Relaxed crystal structures

Ti4WC5 (I4/m), relaxed in r2SCAN:
{"group": "I4/m", "cell": {"a": 6.841, "c": 4.32}, "sites": [["W", "2a", 0, 0, 0], ["Ti", "8h", 0.1994, 0.4026, 0], ["C", "2b", 0, 0, 0.5], ["C", "8h", 0.7004, 0.8994, 0]]}

Ti4CrC5 (I4/m), relaxed in r2SCAN:
{"group": "I4/m", "cell": {"a": 6.768, "c": 4.303}, "sites": [["Cr", "2a", 0, 0, 0], ["Ti", "8h", 0.2011, 0.4016, 0], ["C", "2b", 0, 0, 0.5], ["C", "8h", 0.7018, 0.899, 0]]}

Ti12Cr3CuC14 (I4/m), no spin, relaxed in r2SCAN:
{"group": "I4/m", "cell": {"a": 6.83, "c": 12.91}, "sites": [["Cu", "2b", 0, 0, 0.5], ["Cr", "2a", 0, 0, 0], ["Cr", "4e", 0, 0, 0.3092], ["C", "4e", 0, 0, 0.1652], ["Ti", "8h", 0.1754, 0.3897, 0], ["Ti", "16i", 0.1961, 0.3932, 0.3336], ["C", "8h", 0.7017, 0.8954, 0], ["C", "16i", 0.7071, 0.9013, 0.3328]]}

Ti2WC3 (P63/mmc), no spin, relaxed in r2SCAN:
{"group": "P6_3/mmc", "cell": {"a": 3.009, "c": 15.937}, "sites": [["C", "2a", 0, 0, 0], ["Ti", "4f", "1/3", "2/3", 0.0779], ["C", "4f", "2/3", "1/3", 0.1657], ["W", "2c", "1/3", "2/3", 0.25]]}

Ti2WC3 (P63/mmc), relaxed in r2SCAN:
{"group": "P6_3/mmc", "cell": {"a": 3.033, "c": 15.228}, "sites": [["C", "2a", 0, 0, 0], ["Ti", "4f", "1/3", "2/3", 0.0832], ["C", "4f", "2/3", "1/3", 0.1655], ["W", "2b", 0, 0, 0.25]]}

Ti2MoC3 (P63/mmc), relaxed in r2SCAN:
{"group": "P6_3/mmc", "cell": {"a": 3.034, "c": 15.202}, "sites": [["C", "2a", 0, 0, 0], ["Ti", "4f", "1/3", "2/3", 0.0832], ["C", "4f", "2/3", "1/3", 0.1657], ["Mo", "2b", 0, 0, 0.25]]}

Ti2VC3 (P63/mmc), relaxed in r2SCAN:
{"group": "P6_3/mmc", "cell": {"a": 3.022, "c": 14.714}, "sites": [["C", "2a", 0, 0, 0], ["Ti", "4f", "1/3", "2/3", 0.0851], ["C", "4f", "2/3", "1/3", 0.1706], ["V", "2b", 0, 0, 0.25]]}

Ti2VC3 (P63/mmc), relaxed in PBEsol:
{"group": "P6_3/mmc", "cell": {"a": 3.005, "c": 14.524}, "sites": [["C", "2a", 0, 0, 0], ["Ti", "4f", "1/3", "2/3", 0.0853], ["C", "4f", "2/3", "1/3", 0.1714], ["V", "2b", 0, 0, 0.25]]}

Ti4WC5 (P63/mmc), relaxed in r2SCAN:
{"group": "P6_3/mmc", "cell": {"a": 3.044, "c": 25.225}, "sites": [["C", "2a", 0, 0, 0], ["Ti", "4f", "1/3", "2/3", 0.0497], ["C", "4f", "2/3", "1/3", 0.0997], ["Ti", "4e", 0, 0, 0.1493], ["C", "4f", "1/3", "2/3", 0.1993], ["W", "2d", "2/3", "1/3", 0.25]]}

Ti3WC4 (P63/mmc), relaxed in r2SCAN:
{"group": "P6_3/mmc", "cell": {"a": 3.04, "c": 20.22}, "sites": [["Ti", "2a", 0, 0, 0], ["C", "4f", "1/3", "2/3", 0.0623], ["Ti", "4f", "2/3", "1/3", 0.1245], ["C", "4e", 0, 0, 0.1867], ["W", "2c", "1/3", "2/3", 0.25]]}

Ti3CrC4 (P63/mmc), relaxed in PBEsol:
{"group": "P6_3/mmc", "cell": {"a": 2.984, "c": 19.442}, "sites": [["Ti", "2a", 0, 0, 0], ["C", "4f", "1/3", "2/3", 0.0647], ["Ti", "4f", "2/3", "1/3", 0.129], ["C", "4e", 0, 0, 0.1946], ["Cr", "2c", "1/3", "2/3", 0.25]]}

Ti3WC4 (P63mc), relaxed in r2SCAN:
{"group": "P6_3mc", "cell": {"a": 6.081, "c": 25.267}, "sites": [["C", "2b", "1/3", "2/3", 0.8007], ["C", "6c", 0.8332, 0.1668, 0.8006], ["Ti", "2a", 0, 0, 0.8511], ["Ti", "6c", 0.4997, 0.5003, 0.8508], ["C", "2b", "2/3", "1/3", 0.9004], ["C", "6c", 0.1665, 0.8335, 0.9002], ["Ti", "2b", "1/3", "2/3", 0.9513], ["Ti", "6c", 0.8336, 0.1664, 0.9499], ["C", "2a", 0, 0, 0], ["C", "6c", 0.5007, 0.4993, 0.0001], ["W", "2b", "2/3", "1/3", 0.0487], ["Ti", "6c", 0.1667, 0.8333, 0.0495], ["C", "2b", "1/3", "2/3", 0.0997], ["C", "6c", 0.8327, 0.1673, 0.0995], ["Ti", "2a", 0, 0, 0.1479], ["Ti", "6c", 0.4998, 0.5002, 0.1496], ["C", "2b", "2/3", "1/3", 0.199], ["C", "6c", 0.1665, 0.8335, 0.1991], ["W", "2b", "1/3", "2/3", 0.25], ["W", "6c", 0.8333, 0.1667, 0.2499]]}

Ti3WC4 (C2/m), relaxed in r2SCAN:
{"group": "C2/m", "cell": {"a": 10.162, "b": 3.061, "c": 5.295, "beta": 100.22}, "sites": [["W", "2a", 0, 0, 0], ["Ti", "2d", 0.5, 0, 0.5], ["Ti", "4i", 0.753, 0, 0.2521], ["C", "4i", 0.1242, 0, 0.3735], ["C", "4i", 0.3753, 0, 0.1245]]}
